Relaxed structures from a DFT study of these cases:
- a 2-atom Pt cluster on bare β-Mo2N(001)
- a single Pt adatom on bare β-Mo2N(001)
- a 3-atom Pt cluster on bare β-Mo2N(001)
- a 4-atom Pt cluster on bare β-Mo2N(001)
- a 5-atom Pt cluster on bare β-Mo2N(001)
- a 6-atom Pt cluster on bare β-Mo2N(001)

They can include metastable forms and reference structures, such as a clean host or a free molecule. Learned potentials proposed many of the starting structures, and made any amorphous part.

A slab (Mo64N32Pt4, net moment 0.2 μB), relaxed in r2SCAN+rVV10 with the first 48 atoms held:
100
Lattice="12.0144 0 0 0 12.0144 0 0 0 24.9" pbc="T T F"
Mo 3.004 0 2
Mo 9.011 0 2
Mo 0 3.004 2
Mo 6.007 3.004 2
Mo 3.004 6.007 2
Mo 9.011 6.007 2
Mo 0 9.011 2
Mo 6.007 9.011 2
N 4.505 1.502 2.11
N 10.513 1.502 2.11
N 1.502 4.505 2.11
N 7.509 4.505 2.11
N 4.505 7.509 2.11
N 10.513 7.509 2.11
N 1.502 10.513 2.11
N 7.509 10.513 2.11
Mo 0 0 2.221
Mo 6.007 0 2.221
Mo 3.004 3.004 2.221
Mo 9.011 3.004 2.221
Mo 0 6.007 2.221
Mo 6.007 6.007 2.221
Mo 3.004 9.011 2.221
Mo 9.011 9.011 2.221
Mo 1.502 1.502 3.975
Mo 7.509 1.502 3.975
Mo 4.505 4.505 3.975
Mo 10.513 4.505 3.975
Mo 1.502 7.509 3.975
Mo 7.509 7.509 3.975
Mo 4.505 10.513 3.975
Mo 10.513 10.513 3.975
N 3.004 0 4.085
N 9.011 0 4.085
N 0 3.004 4.085
N 6.007 3.004 4.085
N 3.004 6.007 4.085
N 9.011 6.007 4.085
N 0 9.011 4.085
N 6.007 9.011 4.085
Mo 4.505 1.502 4.196
Mo 10.513 1.502 4.196
Mo 1.502 4.505 4.196
Mo 7.509 4.505 4.196
Mo 4.505 7.509 4.196
Mo 10.513 7.509 4.196
Mo 1.502 10.513 4.196
Mo 7.509 10.513 4.196
Mo 6.006 0 5.994
N 1.495 1.507 6.077
N 7.502 1.496 6.088
N 4.495 4.508 6.08
N 10.506 4.498 6.075
Mo 6.007 6.007 6.149
N 1.507 7.514 6.076
N 7.517 7.505 6.08
N 4.51 10.516 6.089
N 10.517 10.504 6.076
Mo 0.001 12.013 6.132
Mo 9.06 0.05 6.238
Mo 2.969 3.032 6.196
Mo 8.998 2.992 6.201
Mo 6.053 3.051 6.24
Mo 0.001 6.007 6.153
Mo 3.015 9.023 6.2
Mo 5.957 8.96 6.24
Mo 9.049 8.978 6.196
Mo 2.954 11.966 6.238
Mo 0.024 3.028 6.296
Mo 2.978 5.983 6.297
Mo 9.036 6.031 6.294
Mo 11.992 8.987 6.296
N 6.009 0 8.015
Mo 10.431 1.41 8.014
Mo 4.504 1.509 8.021
Mo 7.424 4.419 8.019
Mo 1.496 4.516 7.974
Mo 10.521 7.5 7.973
Mo 4.593 7.594 8.019
Mo 7.515 10.51 8.02
Mo 1.583 10.603 8.016
Mo 1.663 1.441 8.086
Mo 7.63 1.617 8.116
Mo 4.586 4.373 8.086
Mo 10.54 4.531 8.052
Mo 1.472 7.49 8.053
Mo 7.428 7.645 8.086
Mo 4.384 10.399 8.117
Mo 10.352 10.577 8.085
N 0.002 0 8.238
N 6.008 6.007 8.268
N 2.95 3.078 8.354
N 9.114 3.102 8.373
N 0.001 6.008 8.385
N 2.904 8.913 8.372
N 9.067 8.936 8.353
Pt 3.17 0.014 9.835
Pt 5.999 2.831 9.833
Pt 6.022 9.19 9.831
Pt 8.84 12 9.837

A slab (Mo64N32Pt4, net moment 0.1 μB), relaxed in r2SCAN+rVV10 with the first 48 atoms held:
100
Lattice="12.0144 0 0 0 12.0144 0 0 0 24.9" pbc="T T F"
Mo 3.004 0 2
Mo 9.011 0 2
Mo 0 3.004 2
Mo 6.007 3.004 2
Mo 3.004 6.007 2
Mo 9.011 6.007 2
Mo 0 9.011 2
Mo 6.007 9.011 2
N 4.505 1.502 2.11
N 10.513 1.502 2.11
N 1.502 4.505 2.11
N 7.509 4.505 2.11
N 4.505 7.509 2.11
N 10.513 7.509 2.11
N 1.502 10.513 2.11
N 7.509 10.513 2.11
Mo 0 0 2.221
Mo 6.007 0 2.221
Mo 3.004 3.004 2.221
Mo 9.011 3.004 2.221
Mo 0 6.007 2.221
Mo 6.007 6.007 2.221
Mo 3.004 9.011 2.221
Mo 9.011 9.011 2.221
Mo 1.502 1.502 3.975
Mo 7.509 1.502 3.975
Mo 4.505 4.505 3.975
Mo 10.513 4.505 3.975
Mo 1.502 7.509 3.975
Mo 7.509 7.509 3.975
Mo 4.505 10.513 3.975
Mo 10.513 10.513 3.975
N 3.004 0 4.085
N 9.011 0 4.085
N 0 3.004 4.085
N 6.007 3.004 4.085
N 3.004 6.007 4.085
N 9.011 6.007 4.085
N 0 9.011 4.085
N 6.007 9.011 4.085
Mo 4.505 1.502 4.196
Mo 10.513 1.502 4.196
Mo 1.502 4.505 4.196
Mo 7.509 4.505 4.196
Mo 4.505 7.509 4.196
Mo 10.513 7.509 4.196
Mo 1.502 10.513 4.196
Mo 7.509 10.513 4.196
Mo 5.993 0.006 6.088
N 1.492 1.509 6.076
N 7.503 1.501 6.095
N 4.508 4.515 6.081
N 10.519 4.496 6.076
N 1.511 7.511 6.081
N 7.515 7.5 6.069
Mo 9.014 8.999 6.089
N 4.496 10.519 6.068
N 10.511 10.507 6.095
Mo 12.005 0.008 6.185
Mo 3.001 3.021 6.174
Mo 9.019 2.994 6.185
Mo 0.018 6.004 6.174
Mo 6.017 6.024 6.204
Mo 3.019 9.02 6.203
Mo 5.957 8.96 6.235
Mo 2.982 0.002 6.284
Mo 9.046 0.035 6.301
Mo 6.005 3.004 6.31
Mo 12.006 2.995 6.307
Mo 2.968 5.971 6.292
Mo 9.013 5.986 6.284
Mo 0 9.009 6.31
Mo 7.46 10.468 7.845
Mo 4.46 1.516 7.953
Mo 10.507 1.496 7.963
Mo 1.502 4.505 7.964
Mo 7.504 4.52 7.961
Mo 10.529 7.462 7.952
Mo 1.515 10.507 7.961
Mo 1.517 1.484 8.057
Mo 7.577 1.594 8.112
Mo 4.465 4.489 8.069
Mo 10.494 4.521 8.057
Mo 1.484 7.469 8.068
Mo 7.386 7.506 8.085
Mo 4.56 7.562 8.064
Mo 4.503 10.39 8.084
Mo 10.605 10.58 8.112
N 5.87 0.098 8.215
N 9.111 8.873 8.213
N 0.031 0.033 8.4
N 2.957 3.022 8.389
N 9.044 3.035 8.399
N 5.969 5.923 8.375
N 0.019 5.96 8.39
N 2.921 8.974 8.372
Pt 6.087 9.091 9.831
Pt 8.839 9.87 9.985
Pt 6.866 11.846 9.989
Pt 7.268 10.269 11.924

A slab (Mo64N32Pt4), relaxed in RPBE with the first 48 atoms held:
100
Lattice="12.0144 0 0 0 12.0144 0 0 0 24.9" pbc="T T F"
Mo 3.004 0 2
Mo 9.011 0 2
Mo 0 3.004 2
Mo 6.007 3.004 2
Mo 3.004 6.007 2
Mo 9.011 6.007 2
Mo 0 9.011 2
Mo 6.007 9.011 2
N 4.505 1.502 2.11
N 10.513 1.502 2.11
N 1.502 4.505 2.11
N 7.509 4.505 2.11
N 4.505 7.509 2.11
N 10.513 7.509 2.11
N 1.502 10.513 2.11
N 7.509 10.513 2.11
Mo 0 0 2.221
Mo 6.007 0 2.221
Mo 3.004 3.004 2.221
Mo 9.011 3.004 2.221
Mo 0 6.007 2.221
Mo 6.007 6.007 2.221
Mo 3.004 9.011 2.221
Mo 9.011 9.011 2.221
Mo 1.502 1.502 3.975
Mo 7.509 1.502 3.975
Mo 4.505 4.505 3.975
Mo 10.513 4.505 3.975
Mo 1.502 7.509 3.975
Mo 7.509 7.509 3.975
Mo 4.505 10.513 3.975
Mo 10.513 10.513 3.975
N 3.004 0 4.085
N 9.011 0 4.085
N 0 3.004 4.085
N 6.007 3.004 4.085
N 3.004 6.007 4.085
N 9.011 6.007 4.085
N 0 9.011 4.085
N 6.007 9.011 4.085
Mo 4.505 1.502 4.196
Mo 10.513 1.502 4.196
Mo 1.502 4.505 4.196
Mo 7.509 4.505 4.196
Mo 4.505 7.509 4.196
Mo 10.513 7.509 4.196
Mo 1.502 10.513 4.196
Mo 7.509 10.513 4.196
N 1.496 1.509 6.128
N 7.504 1.497 6.145
N 4.51 4.514 6.129
N 10.52 4.5 6.128
N 1.51 7.513 6.129
N 7.512 7.503 6.117
N 4.499 10.516 6.117
N 10.508 10.507 6.146
Mo 3.003 3.021 6.242
Mo 0.017 6.007 6.242
Mo 9.008 8.995 6.21
Mo 5.992 12.011 6.21
Mo 2.985 0.005 6.339
Mo 12.004 0.003 6.255
Mo 9.014 2.993 6.255
Mo 2.974 5.978 6.338
Mo 6.016 6.022 6.265
Mo 9.016 5.988 6.339
Mo 3.019 9.02 6.265
Mo 5.978 8.981 6.291
Mo 9.041 0.03 6.36
Mo 6.007 3.006 6.364
Mo 12.005 2.994 6.357
Mo 0.003 9.011 6.364
Mo 7.469 10.47 8.009
Mo 1.511 1.49 8.132
Mo 4.457 1.526 8.059
Mo 10.503 1.492 8.063
Mo 1.502 4.506 8.058
Mo 4.468 4.501 8.14
Mo 7.507 4.519 8.059
Mo 10.5 4.515 8.132
Mo 1.497 7.471 8.14
Mo 10.537 7.461 8.059
Mo 1.515 10.511 8.059
Mo 7.557 1.586 8.189
Mo 7.42 7.541 8.163
Mo 4.565 7.569 8.163
Mo 4.536 10.423 8.163
Mo 10.596 10.561 8.189
N 5.88 0.113 8.394
N 9.123 8.884 8.397
N 0.027 0.032 8.502
N 2.96 3.027 8.496
N 9.042 3.031 8.502
N 5.991 5.938 8.459
N 0.023 5.964 8.496
N 2.934 8.994 8.46
Pt 6.064 9.067 9.98
Pt 8.862 9.887 10.19
Pt 6.879 11.867 10.188
Pt 7.224 10.233 12.148

A slab (Mo64N32Pt5), relaxed in PBEsol with the first 48 atoms held:
101
Lattice="12.0144 0 0 0 12.0144 0 0 0 24.9" pbc="T T F"
Mo 3.004 0 2
Mo 9.011 0 2
Mo 0 3.004 2
Mo 6.007 3.004 2
Mo 3.004 6.007 2
Mo 9.011 6.007 2
Mo 0 9.011 2
Mo 6.007 9.011 2
N 4.505 1.502 2.11
N 10.513 1.502 2.11
N 1.502 4.505 2.11
N 7.509 4.505 2.11
N 4.505 7.509 2.11
N 10.513 7.509 2.11
N 1.502 10.513 2.11
N 7.509 10.513 2.11
Mo 0 0 2.221
Mo 6.007 0 2.221
Mo 3.004 3.004 2.221
Mo 9.011 3.004 2.221
Mo 0 6.007 2.221
Mo 6.007 6.007 2.221
Mo 3.004 9.011 2.221
Mo 9.011 9.011 2.221
Mo 1.502 1.502 3.975
Mo 7.509 1.502 3.975
Mo 4.505 4.505 3.975
Mo 10.513 4.505 3.975
Mo 1.502 7.509 3.975
Mo 7.509 7.509 3.975
Mo 4.505 10.513 3.975
Mo 10.513 10.513 3.975
N 3.004 0 4.085
N 9.011 0 4.085
N 0 3.004 4.085
N 6.007 3.004 4.085
N 3.004 6.007 4.085
N 9.011 6.007 4.085
N 0 9.011 4.085
N 6.007 9.011 4.085
Mo 4.505 1.502 4.196
Mo 10.513 1.502 4.196
Mo 1.502 4.505 4.196
Mo 7.509 4.505 4.196
Mo 4.505 7.509 4.196
Mo 10.513 7.509 4.196
Mo 1.502 10.513 4.196
Mo 7.509 10.513 4.196
N 10.514 4.506 6.048
Mo 2.984 8.997 5.952
N 1.495 1.509 6.076
N 7.51 1.497 6.058
Mo 9.022 2.997 6.137
N 4.509 4.507 6.07
N 1.488 7.514 6.073
N 7.514 7.506 6.074
N 4.496 10.504 6.074
N 10.508 10.527 6.052
Mo 3.003 0.008 6.224
Mo 11.996 0.041 6.168
Mo 3 3.004 6.158
Mo 0.005 6.011 6.163
Mo 2.95 5.965 6.224
Mo 6.051 5.968 6.173
Mo 6.049 9.049 6.209
Mo 9.005 9.004 6.161
Mo 11.974 8.992 6.245
Mo 6.009 12.006 6.169
Mo 9.046 0.03 6.258
Mo 6.037 3.027 6.252
Mo 11.987 2.99 6.255
Mo 9.018 5.997 6.259
Mo 4.421 1.443 8.013
Mo 7.538 1.537 8.026
Mo 10.517 1.51 7.961
Mo 7.521 4.49 7.958
Mo 10.509 4.498 8.017
Mo 1.574 4.563 8.019
Mo 4.57 7.491 7.993
Mo 10.521 7.528 7.954
N 3.014 9.014 7.968
Mo 7.452 10.424 8.017
Mo 1.529 10.548 7.964
Mo 10.541 10.501 8.024
Mo 1.543 1.398 8.084
Mo 4.439 4.612 8.073
Mo 1.444 7.411 8.089
Mo 7.402 7.57 8.078
Mo 4.66 10.668 8.074
N 11.953 0.017 8.321
N 6.122 0.106 8.312
N 2.994 3.007 8.261
N 9.036 3.009 8.322
N 6.082 5.929 8.311
N 11.948 5.973 8.328
N 9.05 8.993 8.292
Pt 3.034 6.216 9.747
Pt 5.865 9.083 9.754
Pt 3.056 11.838 9.763
Pt 2.943 8.947 9.997
Pt 4.443 10.434 11.41

A slab (Mo64N32Pt5), relaxed in PBEsol with the first 48 atoms held:
101
Lattice="12.0144 0 0 0 12.0144 0 0 0 24.9" pbc="T T F"
Mo 3.004 0 2
Mo 9.011 0 2
Mo 0 3.004 2
Mo 6.007 3.004 2
Mo 3.004 6.007 2
Mo 9.011 6.007 2
Mo 0 9.011 2
Mo 6.007 9.011 2
N 4.505 1.502 2.11
N 10.513 1.502 2.11
N 1.502 4.505 2.11
N 7.509 4.505 2.11
N 4.505 7.509 2.11
N 10.513 7.509 2.11
N 1.502 10.513 2.11
N 7.509 10.513 2.11
Mo 0 0 2.221
Mo 6.007 0 2.221
Mo 3.004 3.004 2.221
Mo 9.011 3.004 2.221
Mo 0 6.007 2.221
Mo 6.007 6.007 2.221
Mo 3.004 9.011 2.221
Mo 9.011 9.011 2.221
Mo 1.502 1.502 3.975
Mo 7.509 1.502 3.975
Mo 4.505 4.505 3.975
Mo 10.513 4.505 3.975
Mo 1.502 7.509 3.975
Mo 7.509 7.509 3.975
Mo 4.505 10.513 3.975
Mo 10.513 10.513 3.975
N 3.004 0 4.085
N 9.011 0 4.085
N 0 3.004 4.085
N 6.007 3.004 4.085
N 3.004 6.007 4.085
N 9.011 6.007 4.085
N 0 9.011 4.085
N 6.007 9.011 4.085
Mo 4.505 1.502 4.196
Mo 10.513 1.502 4.196
Mo 1.502 4.505 4.196
Mo 7.509 4.505 4.196
Mo 4.505 7.509 4.196
Mo 10.513 7.509 4.196
Mo 1.502 10.513 4.196
Mo 7.509 10.513 4.196
Mo 6.007 0 5.926
N 1.496 1.511 6.072
N 7.507 1.5 6.07
N 4.496 4.511 6.072
N 10.511 4.504 6.053
Mo 0 6.007 6.13
N 1.502 7.51 6.053
N 7.518 7.504 6.072
N 4.507 10.515 6.071
N 10.518 10.503 6.072
Mo 0 0 6.154
Mo 9.06 0.043 6.213
Mo 2.966 3.041 6.175
Mo 9.007 3 6.167
Mo 6.05 3.052 6.213
Mo 6.007 6.007 6.154
Mo 3.007 9.014 6.167
Mo 5.964 8.962 6.213
Mo 9.048 8.973 6.175
Mo 2.955 11.972 6.213
Mo 0.019 3.025 6.262
Mo 2.982 5.988 6.262
Mo 9.031 6.026 6.262
Mo 11.995 8.989 6.262
N 6.007 0.001 7.923
Mo 10.437 1.41 8.017
Mo 4.482 1.526 7.987
Mo 7.417 4.43 8.016
Mo 1.489 4.518 7.956
Mo 10.531 4.524 8.018
Mo 1.483 7.49 8.018
Mo 10.524 7.497 7.956
Mo 4.597 7.585 8.016
Mo 7.532 10.489 7.987
Mo 1.577 10.605 8.017
Mo 1.626 1.434 8.071
Mo 7.633 1.625 8.077
Mo 4.573 4.381 8.071
Mo 7.441 7.633 8.071
Mo 4.381 10.389 8.078
Mo 10.388 10.58 8.071
N 0 0 8.263
N 2.931 3.076 8.316
N 9.098 3.09 8.32
N -0.001 6.008 8.328
N 6.007 6.007 8.263
N 2.917 8.924 8.32
N 9.082 8.939 8.316
Pt 3.26 0.027 9.772
Pt 5.981 2.747 9.772
Pt 6.033 9.267 9.772
Pt 8.754 11.988 9.772
Pt 6.007 0 10.059

A slab (Mo64N32Pt5), relaxed in PBEsol with the first 48 atoms held:
101
Lattice="12.0144 0 0 0 12.0144 0 0 0 24.9" pbc="T T F"
Mo 3.004 0 2
Mo 9.011 0 2
Mo 0 3.004 2
Mo 6.007 3.004 2
Mo 3.004 6.007 2
Mo 9.011 6.007 2
Mo 0 9.011 2
Mo 6.007 9.011 2
N 4.505 1.502 2.11
N 10.513 1.502 2.11
N 1.502 4.505 2.11
N 7.509 4.505 2.11
N 4.505 7.509 2.11
N 10.513 7.509 2.11
N 1.502 10.513 2.11
N 7.509 10.513 2.11
Mo 0 0 2.221
Mo 6.007 0 2.221
Mo 3.004 3.004 2.221
Mo 9.011 3.004 2.221
Mo 0 6.007 2.221
Mo 6.007 6.007 2.221
Mo 3.004 9.011 2.221
Mo 9.011 9.011 2.221
Mo 1.502 1.502 3.975
Mo 7.509 1.502 3.975
Mo 4.505 4.505 3.975
Mo 10.513 4.505 3.975
Mo 1.502 7.509 3.975
Mo 7.509 7.509 3.975
Mo 4.505 10.513 3.975
Mo 10.513 10.513 3.975
N 3.004 0 4.085
N 9.011 0 4.085
N 0 3.004 4.085
N 6.007 3.004 4.085
N 3.004 6.007 4.085
N 9.011 6.007 4.085
N 0 9.011 4.085
N 6.007 9.011 4.085
Mo 4.505 1.502 4.196
Mo 10.513 1.502 4.196
Mo 1.502 4.505 4.196
Mo 7.509 4.505 4.196
Mo 4.505 7.509 4.196
Mo 10.513 7.509 4.196
Mo 1.502 10.513 4.196
Mo 7.509 10.513 4.196
Mo 3.005 9.011 5.918
N 1.492 1.506 6.072
N 7.508 1.501 6.054
Mo 9.011 3.004 6.132
N 4.514 4.501 6.072
N 10.514 4.506 6.054
N 1.503 7.511 6.071
N 7.514 7.5 6.072
N 4.503 10.511 6.072
N 10.507 10.522 6.072
Mo 11.975 0.04 6.176
Mo 3.051 0.052 6.213
Mo 3.004 3.004 6.152
Mo 0.004 6.011 6.169
Mo 2.957 5.957 6.213
Mo 6.047 5.967 6.176
Mo 9.01 9.011 6.153
Mo 11.964 8.966 6.213
Mo 6.058 9.057 6.213
Mo 6.003 12.012 6.168
Mo 9.031 0.022 6.262
Mo 6.029 3.024 6.262
Mo 11.993 2.984 6.262
Mo 8.99 5.984 6.261
N 3.002 9.007 7.913
Mo 4.412 1.429 8.017
Mo 7.528 1.52 8.018
Mo 10.5 1.514 7.958
Mo 7.522 4.492 7.957
Mo 10.495 4.487 8.018
Mo 1.596 4.579 8.017
Mo 4.52 7.49 7.983
Mo 10.587 7.602 8.017
Mo 7.437 10.42 8.017
Mo 1.483 10.526 7.984
Mo 1.567 1.374 8.071
Mo 4.442 4.636 8.071
Mo 1.379 7.387 8.078
Mo 7.382 7.576 8.071
Mo 10.641 10.446 8.071
Mo 4.631 10.639 8.079
N 6.094 0.086 8.318
N 11.945 0.07 8.316
N 3.004 3.003 8.26
N 9.011 3.003 8.329
N 6.078 5.938 8.317
N 11.928 5.921 8.319
N 9.011 9.011 8.261
Pt 3.031 6.265 9.773
Pt 0.26 9.036 9.775
Pt 5.749 8.983 9.77
Pt 2.975 11.758 9.77
Pt 3.003 9.011 10.066

A slab (Mo64N32Pt5), relaxed in PBEsol with the first 48 atoms held:
101
Lattice="12.0144 0 0 0 12.0144 0 0 0 24.9" pbc="T T F"
Mo 3.004 0 2
Mo 9.011 0 2
Mo 0 3.004 2
Mo 6.007 3.004 2
Mo 3.004 6.007 2
Mo 9.011 6.007 2
Mo 0 9.011 2
Mo 6.007 9.011 2
N 4.505 1.502 2.11
N 10.513 1.502 2.11
N 1.502 4.505 2.11
N 7.509 4.505 2.11
N 4.505 7.509 2.11
N 10.513 7.509 2.11
N 1.502 10.513 2.11
N 7.509 10.513 2.11
Mo 0 0 2.221
Mo 6.007 0 2.221
Mo 3.004 3.004 2.221
Mo 9.011 3.004 2.221
Mo 0 6.007 2.221
Mo 6.007 6.007 2.221
Mo 3.004 9.011 2.221
Mo 9.011 9.011 2.221
Mo 1.502 1.502 3.975
Mo 7.509 1.502 3.975
Mo 4.505 4.505 3.975
Mo 10.513 4.505 3.975
Mo 1.502 7.509 3.975
Mo 7.509 7.509 3.975
Mo 4.505 10.513 3.975
Mo 10.513 10.513 3.975
N 3.004 0 4.085
N 9.011 0 4.085
N 0 3.004 4.085
N 6.007 3.004 4.085
N 3.004 6.007 4.085
N 9.011 6.007 4.085
N 0 9.011 4.085
N 6.007 9.011 4.085
Mo 4.505 1.502 4.196
Mo 10.513 1.502 4.196
Mo 1.502 4.505 4.196
Mo 7.509 4.505 4.196
Mo 4.505 7.509 4.196
Mo 10.513 7.509 4.196
Mo 1.502 10.513 4.196
Mo 7.509 10.513 4.196
N 1.5 1.498 6.048
N 7.532 1.493 6.045
N 4.504 10.521 6.046
Mo 6 0.005 6.133
N 4.508 4.478 6.054
N 10.521 4.502 6.067
Mo 5.958 6.023 6.144
N 1.508 7.506 6.057
N 7.497 7.493 6.135
Mo 2.971 9.057 6.125
N 10.511 10.504 6.053
Mo 0.004 12.009 6.125
Mo 2.987 0.004 6.243
Mo 9.051 0.031 6.244
Mo 5.985 2.943 6.225
Mo 0 2.97 6.246
Mo 2.998 3.016 6.155
Mo 9.072 2.977 6.154
Mo 0.007 6.001 6.151
Mo 2.977 5.958 6.226
Mo 0.03 9.036 6.242
Mo 6.036 9.026 6.241
Mo 9.011 9.008 6.166
Mo 9.031 6.026 6.261
Mo 4.514 1.511 7.931
Mo 10.535 1.48 7.94
Mo 1.493 10.517 7.936
Mo 1.47 1.466 8.011
Mo 7.497 1.534 8.009
Mo 7.609 4.419 7.959
Mo 1.541 4.546 8.009
Mo 10.476 7.424 7.999
Mo 4.565 10.475 8.05
Mo 7.44 10.503 7.99
Mo 10.565 10.551 8.014
Mo 4.371 4.345 8.052
Mo 10.473 4.517 8.071
N 6.014 5.586 8.113
Mo 1.584 7.414 8.053
Mo 4.413 7.671 8.078
Mo 7.722 7.758 8.161
N 0.013 0.002 8.339
N 5.992 0.057 8.263
N 2.907 2.883 8.334
N 9.1 2.892 8.325
N 0.011 5.995 8.262
N 2.92 9.096 8.266
N 9.152 9.157 8.319
Pt 3.243 6.024 9.704
Pt 8.929 6.005 9.71
Pt 6.047 9.098 9.749
Pt 5.984 6.397 9.915
Pt 7.737 7.747 11.16

A slab (Mo64N32Pt5, net moment 0.4 μB), relaxed in r2SCAN+rVV10 with the first 48 atoms held:
101
Lattice="12.0144 0 0 0 12.0144 0 0 0 24.9" pbc="T T F"
Mo 3.004 0 2
Mo 9.011 0 2
Mo 0 3.004 2
Mo 6.007 3.004 2
Mo 3.004 6.007 2
Mo 9.011 6.007 2
Mo 0 9.011 2
Mo 6.007 9.011 2
N 4.505 1.502 2.11
N 10.513 1.502 2.11
N 1.502 4.505 2.11
N 7.509 4.505 2.11
N 4.505 7.509 2.11
N 10.513 7.509 2.11
N 1.502 10.513 2.11
N 7.509 10.513 2.11
Mo 0 0 2.221
Mo 6.007 0 2.221
Mo 3.004 3.004 2.221
Mo 9.011 3.004 2.221
Mo 0 6.007 2.221
Mo 6.007 6.007 2.221
Mo 3.004 9.011 2.221
Mo 9.011 9.011 2.221
Mo 1.502 1.502 3.975
Mo 7.509 1.502 3.975
Mo 4.505 4.505 3.975
Mo 10.513 4.505 3.975
Mo 1.502 7.509 3.975
Mo 7.509 7.509 3.975
Mo 4.505 10.513 3.975
Mo 10.513 10.513 3.975
N 3.004 0 4.085
N 9.011 0 4.085
N 0 3.004 4.085
N 6.007 3.004 4.085
N 3.004 6.007 4.085
N 9.011 6.007 4.085
N 0 9.011 4.085
N 6.007 9.011 4.085
Mo 4.505 1.502 4.196
Mo 10.513 1.502 4.196
Mo 1.502 4.505 4.196
Mo 7.509 4.505 4.196
Mo 4.505 7.509 4.196
Mo 10.513 7.509 4.196
Mo 1.502 10.513 4.196
Mo 7.509 10.513 4.196
Mo 6.006 -0.001 5.929
Mo 0 -0.001 6.139
N 1.499 1.51 6.087
N 7.503 1.496 6.089
N 4.496 4.507 6.087
N 10.508 4.501 6.07
Mo 0 6.008 6.146
Mo 6.006 6.007 6.139
N 1.505 7.512 6.07
N 7.517 7.506 6.087
N 4.51 10.518 6.09
N 10.514 10.503 6.087
Mo 9.075 0.062 6.241
Mo 2.959 3.048 6.208
Mo 9.005 2.998 6.187
Mo 6.069 3.068 6.241
Mo 5.945 8.947 6.241
Mo 3.01 9.017 6.188
Mo 9.055 8.967 6.208
Mo 2.939 11.952 6.241
Mo 0.022 3.027 6.293
Mo 2.979 5.985 6.294
Mo 9.035 6.029 6.292
Mo 11.992 8.986 6.294
N 6.007 0 7.946
Mo 10.435 1.402 8.029
Mo 4.486 1.521 8.001
Mo 7.409 4.428 8.028
Mo 1.491 4.517 7.979
Mo 10.538 4.531 8.046
Mo 1.477 7.484 8.047
Mo 10.524 7.498 7.978
Mo 4.606 7.587 8.029
Mo 7.528 10.493 8.001
Mo 1.58 10.613 8.029
Mo 1.654 1.436 8.099
Mo 7.651 1.644 8.105
Mo 4.57 4.352 8.099
Mo 7.443 7.661 8.099
Mo 4.364 10.371 8.106
Mo 10.359 10.577 8.099
N 0 0 8.257
N 6.007 6.007 8.258
N 2.929 3.077 8.377
N 9.117 3.11 8.367
N 0 6.008 8.378
N 2.897 8.904 8.368
N 9.084 8.937 8.376
Pt 3.268 0.025 9.822
Pt 5.983 2.74 9.821
Pt 6.032 9.275 9.821
Pt 8.747 11.99 9.821
Pt 6.008 0 10.134

A slab (Mo64N32Pt5), relaxed in RPBE with the first 48 atoms held:
101
Lattice="12.0144 0 0 0 12.0144 0 0 0 24.9" pbc="T T F"
Mo 3.004 0 2
Mo 9.011 0 2
Mo 0 3.004 2
Mo 6.007 3.004 2
Mo 3.004 6.007 2
Mo 9.011 6.007 2
Mo 0 9.011 2
Mo 6.007 9.011 2
N 4.505 1.502 2.11
N 10.513 1.502 2.11
N 1.502 4.505 2.11
N 7.509 4.505 2.11
N 4.505 7.509 2.11
N 10.513 7.509 2.11
N 1.502 10.513 2.11
N 7.509 10.513 2.11
Mo 0 0 2.221
Mo 6.007 0 2.221
Mo 3.004 3.004 2.221
Mo 9.011 3.004 2.221
Mo 0 6.007 2.221
Mo 6.007 6.007 2.221
Mo 3.004 9.011 2.221
Mo 9.011 9.011 2.221
Mo 1.502 1.502 3.975
Mo 7.509 1.502 3.975
Mo 4.505 4.505 3.975
Mo 10.513 4.505 3.975
Mo 1.502 7.509 3.975
Mo 7.509 7.509 3.975
Mo 4.505 10.513 3.975
Mo 10.513 10.513 3.975
N 3.004 0 4.085
N 9.011 0 4.085
N 0 3.004 4.085
N 6.007 3.004 4.085
N 3.004 6.007 4.085
N 9.011 6.007 4.085
N 0 9.011 4.085
N 6.007 9.011 4.085
Mo 4.505 1.502 4.196
Mo 10.513 1.502 4.196
Mo 1.502 4.505 4.196
Mo 7.509 4.505 4.196
Mo 4.505 7.509 4.196
Mo 10.513 7.509 4.196
Mo 1.502 10.513 4.196
Mo 7.509 10.513 4.196
Mo 6.007 0 5.957
N 1.499 1.509 6.14
N 7.506 1.499 6.13
N 4.499 4.508 6.14
N 10.509 4.502 6.118
N 1.506 7.513 6.118
N 7.516 7.507 6.14
N 4.508 10.516 6.13
N 10.515 10.506 6.14
Mo 0 6.007 6.216
Mo 0 0 6.261
Mo 9.061 0.041 6.29
Mo 0.021 3.026 6.345
Mo 2.984 3.024 6.273
Mo 9 2.993 6.26
Mo 6.048 3.053 6.29
Mo 2.982 5.986 6.345
Mo 6.007 6.007 6.261
Mo 9.033 6.029 6.345
Mo 3.015 9.022 6.26
Mo 5.967 8.961 6.29
Mo 9.031 8.991 6.273
Mo 11.993 8.989 6.345
Mo 2.954 11.974 6.29
N 6.008 0 7.965
Mo 10.438 1.414 8.135
Mo 4.514 1.494 8.125
Mo 7.422 4.431 8.135
Mo 1.494 4.514 8.069
Mo 10.537 4.53 8.118
Mo 1.478 7.485 8.118
Mo 10.521 7.501 8.069
Mo 4.593 7.584 8.135
Mo 7.501 10.52 8.123
Mo 1.577 10.6 8.135
Mo 1.625 1.433 8.181
Mo 7.618 1.611 8.185
Mo 4.574 4.382 8.181
Mo 7.44 7.633 8.181
Mo 4.397 10.404 8.184
Mo 10.389 10.582 8.181
N 0 0 8.418
N 6.007 6.007 8.418
N 2.934 3.073 8.466
N 9.1 3.093 8.459
N 0 6.007 8.49
N 2.914 8.922 8.459
N 9.08 8.942 8.466
Pt 3.247 0.005 9.968
Pt 6.002 2.76 9.968
Pt 6.013 9.257 9.968
Pt 8.765 12.009 9.968
Pt 6.005 0.002 10.419
